Relaxed surfaces of Ca3AlO (Pm-3m)

Miller indices refer to the conventional cell with roughly a = 4.8 Å. A slab's termination, or an adsorbate's site, needn't be the most stable one. Unless it was free, the lattice is the bulk crystal's, which may come from another functional.

A (100) slab (2 Al, 6 Ca and 2 O atoms), relaxed in RPBE with the first 5 atoms held:
10
Lattice="4.9045 0 0 0 4.9045 0 0 0 22.3768" pbc="T T F"
Ca 2.452 2.452 6.22
Al 0 0 6.531
Ca 2.452 0 8.712
Ca 0 2.452 8.712
O 2.452 2.452 8.712
Ca 2.452 2.452 11.136
Al 0 0 11.219
Ca 2.452 0 13.531
Ca 0 2.452 13.531
O 2.452 2.452 13.486

A (100) slab with N added as an adsorbate (2 Al, 6 Ca, 1 N and 2 O atoms), relaxed in RPBE with the first 5 atoms held:
11
Lattice="4.9045 0 0 0 4.9045 0 0 0 22.3768" pbc="T T F"
Ca 2.452 2.452 6.22
Al 0 0 6.531
Ca 2.452 0 8.712
Ca 0 2.452 8.712
O 2.452 2.452 8.712
Ca 2.452 2.453 11.155
Al 0 0 11.393
N 0 4.902 13.291
O 2.452 2.448 13.457
Ca 2.452 0.003 13.577
Ca 0 2.453 13.577
